Relaxed surfaces of La3Pt4Zn4Ba2C12K3 (P-3m1)

Miller indices refer to the conventional cell with roughly a = 4.3 Å, c = 35.2 Å. A slab's termination, or an adsorbate's site, needn't be the most stable one. Unless it was free, the lattice is the bulk crystal's, which may come from another functional.

A (0001) slab (2 Ba, 12 C, 3 K, 3 La, 4 Pt and 4 Zn atoms), relaxed in r2SCAN+rVV10 with the first 19 atoms held:
28
Lattice="4.3421 0 0 -2.171 3.7604 0 0 0 46.929" pbc="T T F"
C 1.447 0 14.489
C 2.895 0 14.489
C -0.723 1.253 14.489
C 0.723 1.253 14.489
C -1.447 2.507 14.489
C 1.447 2.507 14.489
Ba 0 0 17.164
Zn 2.171 1.253 19.374
Pt 0 2.507 19.58
La 0 0 21.43
Pt 2.171 1.253 23.428
Zn 0 2.507 23.439
La 0 0 25.429
Zn 2.171 1.253 27.419
Pt 0 2.507 27.429
La 0 0 29.427
Pt 2.171 1.253 31.277
Zn 0 2.507 31.484
Ba 0 0 33.694
K 0 0 7.878
K 2.171 1.253 11.805
C 1.447 0 36.372
C 2.895 0 36.372
C -0.724 1.253 36.372
C 0.724 1.253 36.372
C -1.448 2.507 36.372
C 1.448 2.507 36.372
K 0 2.507 39.038

A (10-13) slab (6 Ba, 36 C, 9 K, 9 La, 12 Pt and 12 Zn atoms), relaxed in r2SCAN+rVV10 with the first 31 atoms held:
84
Lattice="4.3421 0 0 2.171 36.8277 0 0 0 26.3102" pbc="T T F"
C 1.447 10.414 11.251
C 2.895 10.414 11.251
La 4.342 35.676 11.48
C 3.618 24.11 11.708
C 5.066 24.11 11.708
Zn 4.342 29.144 12.011
Pt 4.342 4.799 12.078
Zn 2.171 33.397 12.063
C 0.723 10.03 12.444
C 3.619 10.03 12.444
Ba 2.171 26.656 12.527
La 2.171 2.654 12.704
C 1.447 23.726 12.901
C 2.895 23.726 12.901
Pt 4.342 0.368 13.285
K 2.171 12.563 13.259
K 4.342 16.686 13.269
K 2.171 20.81 13.28
Pt 4.342 33.004 13.253
C 1.447 9.646 13.638
C 2.895 9.646 13.638
La 2.171 30.718 13.834
Ba 2.171 6.716 14.011
C 3.619 23.342 14.095
C 5.065 23.342 14.095
Zn 4.342 4.228 14.528
Pt 4.342 28.573 14.461
Zn 4.342 36.802 14.476
C 0.724 9.262 14.831
C 3.618 9.262 14.831
La 2.171 34.524 15.059
K 4.342 24.78 6.738
K 4.342 12.497 7.832
Zn 2.171 32.314 8.009
La 2.171 36.803 8.078
Zn 4.342 34.309 8.281
Pt 2.171 5.597 8.444
C 2.868 26.126 8.603
C 5.816 26.126 8.603
Ba 4.342 28.424 8.597
Ba 4.342 7.954 8.704
C 1.497 10.385 8.811
C 2.845 10.385 8.811
La 4.342 3.803 9.119
K 2.169 16.799 9.252
Pt 2.171 1.455 9.5
C 3.612 25.322 9.552
C 5.072 25.322 9.552
Pt 2.171 34.276 9.641
C 0.718 10.561 10.021
C 3.624 10.561 10.021
La 4.342 31.898 10.385
C 1.451 24.61 10.573
C 2.891 24.61 10.573
Zn 4.342 1.151 10.876
Zn 2.171 5.515 10.914
Pt 2.171 29.873 10.899
C 1.452 23.12 15.304
C 2.89 23.12 15.304
Pt 2.171 3.454 15.607
Zn 2.171 27.823 15.628
Zn 4.342 32.392 15.761
C 1.45 8.76 15.971
C 2.892 8.761 15.971
La 4.342 1.429 16.187
C 3.621 22.999 16.537
C 5.063 22.999 16.537
Pt 2.171 31.591 16.617
Pt 4.342 36.004 16.871
C 0.724 8.007 16.966
C 3.618 8.007 16.966
K 2.171 15.534 17.246
La 4.342 29.595 17.331
K 4.342 10.94 17.406
C 1.486 7.089 17.773
C 2.856 7.089 17.773
C 1.494 23.129 17.754
C 2.848 23.128 17.754
Ba 4.342 4.834 18.016
Ba 4.342 25.51 18.023
Pt 2.171 27.845 18.105
Zn 2.171 35.753 18.133
K 4.342 20.921 18.545
Zn 2.171 1.052 18.567

A (01-18) slab (8 Ba, 48 C, 12 K, 12 La, 16 Pt and 16 Zn atoms), relaxed in r2SCAN+rVV10 with the first 50 atoms held:
112
Lattice="4.3421 0 0 0 46.1952 0 0 0 27.1948" pbc="T T F"
K 2.171 25.263 11.515
Zn 2.171 40.604 11.564
C 1.448 11.567 11.705
C 2.894 11.567 11.705
C 0.724 28.914 11.684
C 3.619 28.914 11.684
Ba 2.171 32.577 11.845
Pt 0 46.081 11.819
La 0 38.263 11.921
Zn 2.171 5.411 12.032
K 2.171 20.649 12.171
La 2.171 43.746 12.171
Zn 2.171 35.886 12.309
La 0 3.034 12.42
Ba 2.171 8.721 12.496
Pt 0 41.412 12.522
C 1.448 29.731 12.636
C 2.894 29.731 12.636
C 0.724 12.384 12.657
C 3.619 12.384 12.657
Zn 2.171 0.694 12.777
K 2.171 16.035 12.826
Pt 0 6.071 13.118
C 1.447 13.2 13.607
C 2.895 13.2 13.607
C 0.724 30.547 13.587
C 3.618 30.547 13.587
Pt 2.171 37.676 14.077
K 0 27.711 14.369
Zn 0 43.052 14.418
C 1.447 31.363 14.538
C 2.895 31.363 14.538
C 0.723 14.016 14.559
C 3.619 14.016 14.559
Pt 2.171 2.334 14.673
Ba 0 35.025 14.699
La 2.171 40.712 14.774
Zn 0 7.86 14.886
La 0 0 15.024
K 0 23.098 15.024
Zn 0 38.335 15.162
La 2.171 5.483 15.274
Ba 0 11.17 15.349
Pt 2.171 43.861 15.376
C 1.447 14.833 15.51
C 2.895 14.833 15.51
C 0.723 32.179 15.49
C 3.619 32.179 15.49
Zn 0 3.143 15.631
K 0 18.484 15.68
K 0 24.358 7.775
C 1.506 8.028 8.342
C 2.836 8.028 8.342
Ba 0 29.928 8.712
Zn 0 37.982 8.675
Pt 2.171 32.233 8.845
C 1.5 26.516 8.878
C 2.842 26.516 8.878
C 0.718 9.006 9.023
C 3.624 9.006 9.023
K 0 17.966 9.047
Zn 0 2.609 9.228
Ba 0 5.878 9.224
La 2.171 35.663 9.151
Zn 0 33.292 9.317
La 0 41.164 9.356
Pt 2.171 43.218 9.352
La 2.171 0.431 9.663
K 0 13.393 9.712
Pt 2.171 38.803 9.719
C 0.719 27.272 9.821
C 3.623 27.272 9.821
Zn 0 44.356 9.812
C 1.451 9.922 9.856
C 2.891 9.922 9.856
Pt 2.171 3.404 10.337
C 1.452 28.102 10.749
C 2.89 28.102 10.749
C 0.719 10.746 10.784
C 3.624 10.746 10.784
Pt 0 35.177 11.091
Pt 2.171 8.569 16.104
C 0.719 15.644 16.446
C 3.623 15.644 16.446
C 1.453 33.001 16.41
C 2.89 33.001 16.41
Pt 0 40.342 16.857
C 0.72 33.824 17.339
C 3.622 33.824 17.339
C 1.452 16.475 17.374
C 2.89 16.475 17.374
Zn 2.171 45.585 17.382
Pt 0 4.944 17.476
K 2.171 30.354 17.482
La 0 43.315 17.531
Pt 0 0.528 17.842
La 2.171 2.583 17.839
Zn 2.171 10.455 17.878
La 0 8.084 18.044
Ba 2.171 37.868 17.971
Zn 2.171 41.138 17.967
K 2.171 25.781 18.148
C 1.453 34.741 18.172
C 2.889 34.741 18.172
C 0.671 17.23 18.317
C 3.671 17.23 18.317
Pt 0 11.513 18.35
Zn 2.171 5.765 18.519
Ba 2.171 13.818 18.483
C 0.665 35.718 18.853
C 3.677 35.718 18.853
K 2.171 19.389 19.42

A (11-20) slab (10 Ba, 60 C, 15 K, 15 La, 20 Pt and 20 Zn atoms), relaxed in r2SCAN+rVV10 with the first 56 atoms held:
140
Lattice="7.5207 0 0 0 35.0573 0 0 0 26.656" pbc="T T F"
La 0 0 11.519
Pt 2.507 2 11.519
Zn 5.014 1.99 11.519
La 0 3.998 11.519
Pt 5.014 5.848 11.519
Zn 2.507 6.055 11.519
Ba 0 8.265 11.519
K 2.507 13.6 11.519
K 0 17.529 11.519
K 5.014 21.457 11.519
Ba 0 26.792 11.519
Zn 5.014 29.002 11.519
Pt 2.507 29.209 11.519
La 0 31.059 11.519
Zn 2.507 33.067 11.519
Pt 5.014 33.057 11.519
C 1.253 10.94 12.242
C 3.761 10.94 12.243
C 6.268 10.94 12.242
C 1.253 24.117 12.242
C 3.76 24.117 12.243
C 6.268 24.117 12.242
C 0 10.94 12.966
C 2.507 10.94 12.966
C 5.013 10.94 12.966
C 0 24.117 12.966
C 2.507 24.117 12.966
C 5.014 24.117 12.966
La 3.76 0 13.69
Zn 1.253 1.99 13.69
Pt 6.267 2 13.69
La 3.76 3.998 13.69
Pt 1.253 5.848 13.69
Zn 6.267 6.055 13.69
Ba 3.76 8.265 13.69
K 6.267 13.6 13.69
K 3.76 17.529 13.69
K 1.253 21.457 13.69
Ba 3.76 26.792 13.69
Zn 1.253 29.002 13.69
Pt 6.267 29.209 13.69
La 3.76 31.059 13.69
Pt 1.253 33.057 13.69
Zn 6.267 33.067 13.69
C 0 10.94 14.414
C 2.507 10.94 14.413
C 5.013 10.94 14.413
C 0 24.117 14.414
C 2.507 24.117 14.413
C 5.014 24.117 14.413
C 1.253 10.94 15.137
C 3.761 10.94 15.137
C 6.268 10.94 15.138
C 1.253 24.117 15.138
C 3.76 24.117 15.137
C 6.268 24.117 15.137
Ba 3.984 27.303 7.982
K 1.302 22.455 8.233
C 6.209 25.408 8.239
K 5.86 12.527 8.315
C 1.33 25.448 8.256
C 0.895 9.533 8.43
Ba 3.703 7.82 8.468
C 2.111 9.886 8.831
C 0.007 25.096 8.767
C 5.704 9.736 8.923
K 3.754 17.561 8.947
C 2.432 25.046 8.877
C 5.116 24.963 8.855
C 7.16 9.991 8.993
Zn 1.244 2.499 9.136
Zn 6.283 32.534 9.115
Zn 6.529 5.917 9.244
Zn 1.035 29.102 9.228
Pt 6.14 29.832 9.349
Pt 6.29 1.983 9.446
Pt 1.401 5.183 9.362
La 4.026 3.932 9.467
La 3.504 31.105 9.473
Pt 1.229 33.047 9.45
La 3.782 35.046 9.474
C 5.137 10.377 10.117
C 2.466 10.472 10.114
C 0.008 24.425 10.089
C 5.013 24.419 10.142
C 2.526 24.456 10.15
C 7.483 10.752 10.179
C 3.772 10.589 10.767
C 1.248 10.828 10.822
C 6.278 24.239 10.808
C 1.257 24.257 10.811
C 3.767 24.253 10.828
C 6.257 10.892 10.867
Pt 2.734 29.34 15.724
Zn 4.965 1.805 15.818
La 7.474 3.933 15.799
La 0.119 31.058 15.844
Zn 2.608 33.169 15.824
Zn 2.544 5.962 15.94
Pt 5.096 5.772 16.013
Zn 5.241 28.829 15.984
Pt 2.434 1.873 16.079
Pt 5.15 33.157 16.083
La 0.049 35.044 16.124
K 0.324 17.56 16.317
Ba 0.078 8.112 16.459
C 1.248 10.821 16.502
K 4.892 21.516 16.488
C 3.769 10.634 16.571
C 6.244 10.758 16.602
C 6.222 24.235 16.563
C 3.756 24.265 16.573
C 1.291 24.362 16.575
C 2.428 10.479 17.228
C 5.006 10.464 17.277
C 0.057 10.711 17.291
C 5.006 24.241 17.279
C 2.519 24.51 17.276
C 7.491 24.626 17.267
Ba 1.067 27.401 17.372
La 3.911 3.814 17.943
La 3.806 31.045 17.893
Pt 6.16 1.993 17.971
Pt 1.359 5.164 18.024
Pt 1.474 32.939 18.012
Pt 6.311 29.672 18.078
La 3.786 34.997 18.083
Zn 1.09 2.51 18.326
Zn 6.451 5.568 18.33
K 1.775 12.97 18.326
Zn 6.455 32.754 18.313
C 7.358 25.382 18.407
Ba 3.774 8.137 18.487
C 1.954 10.088 18.567
C 0.503 10.225 18.607
K 4.235 16.951 18.703
Ba 4.854 26.386 18.693
Zn 0.703 30.834 19.169
K 1.358 23.408 19.488
K 5.804 11.259 19.831

A (10-19) slab (8 Ba, 48 C, 12 K, 12 La, 16 Pt and 16 Zn atoms), relaxed in r2SCAN+rVV10 with the first 51 atoms held:
112
Lattice="4.3421 0 0 2.171 48.7276 0 0 0 26.5548" pbc="T T F"
C 0.724 0.036 11.44
C 3.618 0.036 11.44
K 2.171 3.691 11.484
Pt 2.171 25.367 11.503
Zn 4.342 30.755 11.478
Pt 2.171 36.238 11.544
C 3.619 18.222 11.575
C 5.065 18.222 11.575
Ba 2.171 21.888 11.629
Zn 4.342 41.767 11.655
La 4.342 27.569 11.886
La 2.171 33.057 11.958
La 4.342 38.546 12.03
Zn 4.342 24.348 12.262
Ba 2.171 44.227 12.288
C 3.619 47.893 12.342
C 5.065 47.893 12.342
K 4.342 13.696 12.432
Pt 2.171 29.877 12.373
Zn 4.342 35.36 12.439
Pt 2.171 40.747 12.413
C 1.447 17.351 12.476
C 2.895 17.351 12.476
C 2.895 47.022 13.244
C 5.79 47.022 13.244
K 4.342 7.388 13.311
C 3.619 16.481 13.378
C 5.066 16.481 13.378
C 3.618 46.152 14.145
C 5.066 46.152 14.145
K 4.342 1.079 14.19
Pt 4.342 22.756 14.209
Zn 2.171 28.143 14.183
Pt 4.342 33.626 14.249
C 1.448 15.61 14.28
C 2.894 15.61 14.28
Ba 4.342 19.276 14.334
Zn 2.171 39.155 14.36
La 2.171 24.957 14.592
La 4.342 30.446 14.664
La 2.171 35.934 14.735
Zn 2.171 21.736 14.967
Ba 4.342 41.615 14.993
C 2.894 45.281 15.047
C 5.79 45.281 15.047
K 2.171 11.084 15.137
Pt 4.342 27.265 15.078
Zn 2.171 32.748 15.144
Pt 4.342 38.135 15.118
C 0.724 14.74 15.182
C 3.618 14.74 15.182
K 4.342 12.809 7.828
K 4.342 4.896 7.876
C 3.667 22.055 8.679
C 5.017 22.055 8.679
Ba 4.342 24.676 8.749
Zn 2.171 33.51 8.692
C 1.505 2.66 8.856
C 2.837 2.66 8.856
C 1.45 20.913 9.031
C 2.892 20.913 9.031
Zn 2.171 44.456 8.992
Pt 4.342 28.336 9.115
La 2.171 30.333 9.218
Pt 4.342 39.149 9.222
K 2.171 16.573 9.397
La 4.342 35.732 9.359
La 2.171 41.227 9.386
Ba 4.342 46.981 9.482
C 0.718 1.748 9.636
C 3.625 1.748 9.636
Zn 2.171 27.121 9.559
Zn 2.171 38.003 9.614
Pt 4.342 32.668 9.739
C 3.62 19.926 9.786
C 5.064 19.926 9.786
Pt 4.342 43.478 9.804
K 2.171 9.55 10.159
C 1.45 0.909 10.551
C 2.892 0.909 10.551
C 1.452 19.068 10.68
C 2.89 19.068 10.68
C 3.623 44.447 15.954
C 5.061 44.447 15.954
C 1.45 13.867 16.072
C 2.892 13.867 16.072
K 2.171 4.704 16.459
Pt 2.171 20.023 16.817
C 2.893 43.584 16.842
C 5.791 43.584 16.842
Pt 2.171 30.835 16.882
C 0.718 13.027 16.986
C 3.624 13.027 16.986
Zn 4.342 25.5 17.007
K 4.342 47.109 17.029
Ba 2.171 16.522 17.143
Zn 4.342 36.382 17.063
La 4.342 22.275 17.235
La 2.171 27.771 17.262
Pt 2.171 24.354 17.4
La 4.342 33.17 17.404
Pt 2.171 35.167 17.507
Zn 4.342 19.046 17.629
C 3.621 42.592 17.591
C 5.063 42.592 17.591
C 1.505 12.112 17.761
C 2.837 12.112 17.761
Zn 4.342 29.993 17.93
Ba 2.171 38.828 17.872
C 2.846 41.449 17.94
C 5.838 41.449 17.94
K 4.342 9.872 18.734

A (01-11) slab (6 Ba, 36 C, 9 K, 9 La, 12 Pt and 12 Zn atoms), relaxed in r2SCAN+rVV10 with the first 31 atoms held:
84
Lattice="4.3421 0 0 -2.171 35.2584 0 0 0 26.8845" pbc="T T F"
Zn 0 2.246 11.507
C -1.447 24.515 11.639
C 1.447 24.515 11.639
C 0.724 11.278 11.798
C 3.618 11.278 11.798
Pt 2.171 33.537 11.932
Ba 2.171 8.619 12.084
Zn 2.171 29.505 12.365
La 2.171 4.377 12.539
K 0 14.057 12.761
C -0.723 24.648 12.886
C 0.723 24.648 12.886
La 2.171 0.401 12.965
C 1.448 11.412 13.044
C 2.894 11.412 13.044
K 2.171 22.003 13.169
La 0 31.684 13.392
Zn 0 6.555 13.566
Ba 0 27.442 13.847
Pt 0 2.524 13.998
C -1.447 24.782 14.132
C 1.447 24.782 14.132
C 0.724 11.546 14.292
C 3.619 11.546 14.292
Zn 2.171 33.814 14.424
Pt 2.171 6.483 14.834
K 0 18.231 14.835
Pt 2.171 29.978 14.835
Zn 2.171 2.647 15.246
C -0.724 24.916 15.378
C 0.724 24.916 15.378
Zn 0 30.658 7.542
Ba 0 8.108 7.755
C -0.67 25.469 8.134
C 0.67 25.469 8.134
K 0 22.571 8.205
C 1.484 10.246 8.261
C 2.858 10.246 8.261
Pt 0 33.061 8.328
K 2.171 13.124 8.36
Ba 2.171 27.744 8.651
La 0 3.902 8.974
La 0 0.017 9.11
C -1.453 24.888 9.2
C 1.453 24.888 9.2
C 0.723 10.77 9.371
C 3.619 10.77 9.371
Zn 2.171 6.163 9.683
La 2.171 31.462 9.764
Pt 2.171 2.101 10.051
K 2.171 17.948 10.304
C -0.718 24.619 10.414
C 0.718 24.619 10.414
C 1.453 11.1 10.574
C 2.889 11.1 10.574
Zn 0 33.577 10.71
Pt 0 6.06 10.993
Pt 0 29.707 11.015
C 1.453 11.629 15.517
C 2.889 11.629 15.517
Pt 0 34.053 15.837
La 0 4.694 16.154
Zn 0 29.841 16.176
C -1.448 25.34 16.553
C 1.448 25.34 16.553
Ba 0 8.776 16.801
C 0.714 11.569 16.763
C 3.628 11.569 16.763
La 0 0.845 16.881
La 2.171 32.001 16.987
Zn 2.171 6.396 17.61
C -0.688 25.99 17.597
C 0.688 25.99 17.597
Pt 2.171 2.906 17.706
K 2.171 13.981 17.653
K 0 23.105 17.828
C 1.514 11.117 17.868
C 2.828 11.117 17.868
Ba 2.171 28.16 18.369
Zn 0 33.656 18.418
Pt 0 30.97 18.454
Pt 0 5.931 18.632
K 2.171 18.78 18.796
Zn 0 3.441 18.998

A (10-12) slab (6 Ba, 36 C, 9 K, 9 La, 12 Pt and 12 Zn atoms), relaxed in r2SCAN+rVV10 with the first 32 atoms held:
84
Lattice="4.3421 0 0 0 35.855 0 0 0 26.5672" pbc="T T F"
C 1.447 23.581 11.314
C 2.895 23.581 11.314
Pt 0 0.904 11.577
Ba 2.171 7.292 11.665
Ba 0 26.196 11.875
Pt 2.171 32.585 11.963
C 0.724 9.908 12.226
C 3.618 9.908 12.226
Zn 0 4.869 12.427
C 0.724 23.318 12.539
C 3.619 23.318 12.539
Zn 2.171 0.631 12.8
La 0 30.368 12.77
K 0 20.454 13.207
C 1.448 9.645 13.452
C 2.894 9.645 13.452
Pt 2.171 4.404 13.609
K 2.171 16.35 13.608
Pt 2.171 28.296 13.607
La 0 34.277 13.608
C 1.448 23.055 13.765
C 2.894 23.055 13.765
K 0 12.246 14.01
La 0 2.332 14.447
Zn 2.171 32.069 14.416
C 0.724 9.382 14.678
C 3.619 9.382 14.678
Zn 0 27.831 14.789
C 0.724 22.792 14.99
C 3.618 22.792 14.99
Pt 2.171 0.115 15.253
Ba 0 6.504 15.342
Ba 0 7.662 7.532
Pt 2.171 2.508 8.215
Ba 2.171 27.268 8.174
Pt 0 33.544 8.425
Zn 2.171 5.046 8.533
C 1.482 9.617 8.574
C 2.86 9.617 8.574
K 2.171 21.972 8.816
Zn 0 1.635 8.957
La 2.171 31.452 9.053
K 2.171 12.478 9.16
C 1.485 24.948 9.318
C 2.857 24.948 9.318
K 0 17.362 9.529
La 2.171 35.221 9.745
C 0.722 9.979 9.751
C 3.62 9.979 9.751
Pt 0 5.245 9.936
Pt 0 29.402 9.856
C 0.72 24.059 10.155
C 3.623 24.059 10.155
Zn 0 32.959 10.793
La 2.171 3.134 10.878
C 1.451 10.067 10.997
C 2.891 10.067 10.997
Zn 2.171 28.827 11.066
C 1.457 9.124 15.886
C 2.885 9.124 15.886
Pt 0 31.914 15.866
Zn 2.171 4.108 16.147
C 1.456 22.762 16.227
C 2.886 22.762 16.227
La 2.171 29.611 16.159
Zn 0 35.487 16.596
Pt 0 3.308 17.134
C 0.707 8.815 17.091
C 3.635 8.815 17.091
Ba 2.171 25.741 17.218
La 2.171 33.307 17.302
C 0.708 22.892 17.461
C 3.634 22.892 17.461
K 0 15.66 17.6
Pt 0 28.197 17.576
La 2.171 1.481 17.844
K 2.171 20.306 18.093
C 1.53 8.398 18.177
C 2.812 8.398 18.177
K 2.171 11.226 18.207
Zn 0 30.696 18.251
C 1.521 23.126 18.617
C 2.821 23.126 18.617
Zn 2.171 28.844 18.995

A (10-12) slab (6 Ba, 36 C, 9 K, 9 La, 12 Pt and 12 Zn atoms), relaxed in r2SCAN+rVV10 with the first 30 atoms held:
84
Lattice="4.3421 0 0 0 35.855 0 0 0 26.6207" pbc="T T F"
Ba 0 6.504 11.367
Ba 2.171 25.408 11.577
Pt 0 31.796 11.665
C 1.447 9.119 11.928
C 2.895 9.119 11.928
Zn 2.171 4.08 12.129
C 1.447 22.529 12.241
C 2.895 22.529 12.241
La 2.171 29.579 12.472
Zn 0 35.697 12.502
K 2.171 19.665 12.909
C 0.723 8.856 13.154
C 3.619 8.856 13.154
Pt 0 3.615 13.311
K 0 15.561 13.31
Pt 0 27.508 13.309
La 2.171 33.489 13.31
C 0.723 22.266 13.467
C 3.619 22.266 13.467
K 2.171 11.457 13.712
La 2.171 1.543 14.149
Zn 0 31.28 14.118
C 1.447 8.593 14.38
C 2.895 8.593 14.38
Zn 2.171 27.042 14.491
C 1.447 22.003 14.693
C 2.895 22.003 14.693
Ba 2.171 5.715 15.044
Pt 0 35.181 14.955
Ba 0 24.619 15.253
Ba 0 26.446 7.861
Pt 2.171 32.664 8.117
Zn 0 4.505 8.399
C 0.638 9.881 8.378
C 3.704 9.881 8.378
K 0 21.244 8.487
Zn 2.171 1.407 8.719
La 0 30.618 8.783
C 0.687 24.149 9.019
C 3.655 24.149 9.019
K 2.171 16.902 9.294
Pt 2.171 3.943 9.543
C 1.465 9.629 9.503
C 2.877 9.629 9.503
K 0 12.441 9.527
La 0 34.366 9.455
Pt 2.171 28.557 9.558
C 1.45 23.28 9.876
C 2.892 23.28 9.876
Zn 2.171 32.184 10.505
La 0 2.336 10.671
C 0.716 9.399 10.72
C 3.626 9.399 10.72
Zn 0 28.014 10.768
Pt 2.171 0.065 11.043
C 0.718 22.812 11.039
C 3.624 22.812 11.039
C 0.718 8.311 15.581
C 3.624 8.311 15.581
Pt 2.171 31.057 15.578
Zn 0 3.109 15.853
C 0.716 21.724 15.901
C 3.626 21.724 15.901
La 0 28.786 15.95
Zn 2.171 34.793 16.115
C 1.45 7.843 16.745
C 2.892 7.843 16.745
Pt 2.171 2.566 17.063
K 0 18.681 17.093
C 1.465 21.494 17.118
C 2.877 21.494 17.118
Pt 2.171 27.179 17.077
La 0 32.612 17.165
K 2.171 14.221 17.327
C 0.687 6.974 17.602
C 3.655 6.974 17.602
La 0 0.504 17.837
Zn 2.171 29.715 17.902
K 0 9.879 18.134
C 0.638 21.241 18.242
C 3.704 21.241 18.242
Zn 0 26.618 18.222
Pt 2.171 34.314 18.504
Ba 0 4.677 18.76
